Relaxed crystal structures

TiNi5Ge (P63/mmc), relaxed in r2SCAN:
{"group": "P6_3/mmc", "cell": {"a": 3.988, "c": 11.989}, "sites": [["Ti", "2b", 0, 0, 0.25], ["Ni", "2c", "1/3", "2/3", 0.25], ["Ni", "4f", "1/3", "2/3", 0.0538], ["Ni", "4f", "1/3", "2/3", 0.6488], ["Ge", "2a", 0, 0, 0]]}

TiNi5Ge (Amm2), relaxed in r2SCAN:
{"group": "Amm2", "cell": {"a": 3.564, "b": 3.594, "c": 24.915}, "sites": [["Ti", "2a", 0, 0, 0.002], ["Ge", "2a", 0, 0, 0.1426], ["Ti", "2a", 0, 0, 0.283], ["Ge", "2a", 0, 0, 0.4212], ["Ni", "2a", 0, 0, 0.5711], ["Ni", "2a", 0, 0, 0.7111], ["Ni", "2a", 0, 0, 0.8538], ["Ni", "2b", 0.5, 0, 0.0712], ["Ni", "2b", 0.5, 0, 0.211], ["Ni", "2b", 0.5, 0, 0.3534], ["Ni", "2b", 0.5, 0, 0.4994], ["Ni", "2b", 0.5, 0, 0.6409], ["Ni", "2b", 0.5, 0, 0.782], ["Ni", "2b", 0.5, 0, 0.9267]]}

TiNi5Ge (Cm), relaxed in r2SCAN:
{"group": "Cm", "cell": {"a": 8.008, "b": 3.538, "c": 5.714, "beta": 98.5}, "sites": [["Ti", "2a", 0.997, 0, 0.991], ["Ge", "2a", 0.1528, 0, 0.4396], ["Ni", "2a", 0.2864, 0, 0.8559], ["Ni", "2a", 0.4332, 0, 0.2931], ["Ni", "2a", 0.5715, 0, 0.7135], ["Ni", "2a", 0.7134, 0, 0.1399], ["Ni", "2a", 0.8565, 0, 0.5713]]}

TiNi5Ge (I4/mmm), relaxed in r2SCAN:
{"group": "I4/mmm", "cell": {"a": 3.564, "c": 126.039}, "sites": [["Ni", "4c", 0, 0.5, 0], ["Ni", "8g", 0, 0.5, 0.0278], ["Ni", "8g", 0, 0.5, 0.056], ["Ni", "8g", 0, 0.5, 0.0837], ["Ni", "8g", 0, 0.5, 0.112], ["Ni", "8g", 0, 0.5, 0.1398], ["Ni", "8g", 0, 0.5, 0.1681], ["Ni", "8g", 0, 0.5, 0.1957], ["Ni", "8g", 0, 0.5, 0.2242], ["Ge", "4e", 0, 0, 0.0139], ["Ti", "4e", 0, 0, 0.0418], ["Ge", "4e", 0, 0, 0.0699], ["Ti", "4e", 0, 0, 0.0979], ["Ge", "4e", 0, 0, 0.1259], ["Ti", "4e", 0, 0, 0.1539], ["Ge", "4e", 0, 0, 0.1819], ["Ti", "4e", 0, 0, 0.2101], ["Ti", "4e", 0, 0, 0.2426], ["Ge", "4e", 0, 0, 0.2634], ["Ni", "4e", 0, 0, 0.4862], ["Ni", "4e", 0, 0, 0.4581], ["Ni", "4e", 0, 0, 0.4301], ["Ni", "4e", 0, 0, 0.4021], ["Ni", "4e", 0, 0, 0.3741], ["Ni", "4e", 0, 0, 0.3461], ["Ni", "4e", 0, 0, 0.3181], ["Ni", "4e", 0, 0, 0.2903]]}

TiNi5Ge (P-1), relaxed in r2SCAN:
{"group": "P-1", "cell": {"a": 6.194, "b": 8.05, "c": 8.006, "alpha": 113.68, "beta": 74.13, "gamma": 74.92}, "sites": [["Ge", "1a", 0, 0, 0], ["Ge", "1f", 0.5, 0, 0.5], ["Ge", "2i", 0.3503, 0.5686, 0.3559], ["Ti", "2i", 0.2245, 0.1431, 0.2195], ["Ti", "2i", 0.069, 0.6997, 0.0713], ["Ni", "2i", 0.1447, 0.4271, 0.1433], ["Ni", "2i", 0.2837, 0.8569, 0.2865], ["Ni", "2i", 0.4278, 0.2883, 0.4307], ["Ni", "1e", 0.5, 0.5, 0], ["Ni", "2i", 0.6445, 0.9247, 0.1403], ["Ni", "2i", 0.7908, 0.3556, 0.283], ["Ni", "2i", 0.927, 0.7874, 0.4294], ["Ni", "1g", 0, 0.5, 0.5], ["Ni", "2i", 0.5755, 0.2129, 0.0669], ["Ni", "2i", 0.7093, 0.6434, 0.2176], ["Ni", "2i", 0.8602, 0.0696, 0.356]]}

TiNi5Ge (I4mm), relaxed in r2SCAN:
{"group": "I4mm", "cell": {"a": 3.598, "c": 49.309}, "sites": [["Ge", "2a", 0, 0, 0.002], ["Ti", "2a", 0, 0, 0.0763], ["Ge", "2a", 0, 0, 0.1476], ["Ti", "2a", 0, 0, 0.2183], ["Ge", "2a", 0, 0, 0.289], ["Ti", "2a", 0, 0, 0.3596], ["Ge", "2a", 0, 0, 0.4303], ["Ti", "2a", 0, 0, 0.5034], ["Ni", "2a", 0, 0, 0.5773], ["Ni", "2a", 0, 0, 0.6476], ["Ni", "2a", 0, 0, 0.7183], ["Ni", "2a", 0, 0, 0.7892], ["Ni", "2a", 0, 0, 0.8601], ["Ni", "2a", 0, 0, 0.9308], ["Ni", "4b", 0, 0.5, 0.0407], ["Ni", "4b", 0, 0.5, 0.1127], ["Ni", "4b", 0, 0.5, 0.1825], ["Ni", "4b", 0, 0.5, 0.2541], ["Ni", "4b", 0, 0.5, 0.3242], ["Ni", "4b", 0, 0.5, 0.3958], ["Ni", "4b", 0, 0.5, 0.4655]]}

TiNi5Ge (I4mm), relaxed in r2SCAN:
{"group": "I4mm", "cell": {"a": 3.568, "c": 75.82}, "sites": [["Ti", "2a", 0, 0, 0.0235], ["Ti", "2a", 0, 0, 0.1162], ["Ti", "2a", 0, 0, 0.2092], ["Ti", "2a", 0, 0, 0.3022], ["Ti", "2a", 0, 0, 0.3955], ["Ti", "2a", 0, 0, 0.9456], ["Ge", "2a", 0, 0, 0.0698], ["Ge", "2a", 0, 0, 0.1627], ["Ge", "2a", 0, 0, 0.2557], ["Ge", "2a", 0, 0, 0.3486], ["Ge", "2a", 0, 0, 0.441], ["Ge", "2a", 0, 0, 0.9789], ["Ni", "2a", 0, 0, 0.4732], ["Ni", "2a", 0, 0, 0.5229], ["Ni", "2a", 0, 0, 0.5696], ["Ni", "2a", 0, 0, 0.6161], ["Ni", "2a", 0, 0, 0.6627], ["Ni", "2a", 0, 0, 0.7092], ["Ni", "2a", 0, 0, 0.7557], ["Ni", "2a", 0, 0, 0.8022], ["Ni", "2a", 0, 0, 0.8487], ["Ni", "2a", 0, 0, 0.8949], ["Ni", "4b", 0, 0.5, -0.0005], ["Ni", "4b", 0, 0.5, 0.0466], ["Ni", "4b", 0, 0.5, 0.0927], ["Ni", "4b", 0, 0.5, 0.1397], ["Ni", "4b", 0, 0.5, 0.1857], ["Ni", "4b", 0, 0.5, 0.2327], ["Ni", "4b", 0, 0.5, 0.2787], ["Ni", "4b", 0, 0.5, 0.3257], ["Ni", "4b", 0, 0.5, 0.3716], ["Ni", "4b", 0, 0.5, 0.4188]]}

TiNi5Ge (Immm), relaxed in r2SCAN:
{"group": "Immm", "cell": {"a": 3.583, "b": 7.04, "c": 25.269}, "sites": [["Ti", "4i", 0, 0, 0.292], ["Ti", "4i", 0, 0, 0.4302], ["Ni", "2a", 0, 0, 0], ["Ni", "2d", 0.5, 0, 0.5], ["Ni", "4h", 0, 0.2534, 0.5], ["Ni", "4i", 0, 0, 0.1415], ["Ni", "4j", 0.5, 0, 0.3592], ["Ni", "8l", 0, 0.2474, 0.0705], ["Ni", "8l", 0, 0.2477, 0.2134], ["Ni", "8l", 0, 0.2513, 0.359], ["Ge", "4j", 0.5, 0, 0.0705], ["Ge", "4j", 0.5, 0, 0.211]]}
